Relaxed crystal structures

ZrP2S6 (P42/m), relaxed in r2SCAN+D4:
{"group": "P4_2/m", "cell": {"a": 6.713, "c": 9.522}, "sites": [["Zr", "2e", 0, 0, 0.25], ["P", "4j", 0.657, 0.9427, 0], ["S", "4j", 0.8404, 0.1835, 0], ["S", "8k", 0.6921, 0.7879, 0.1789]]}
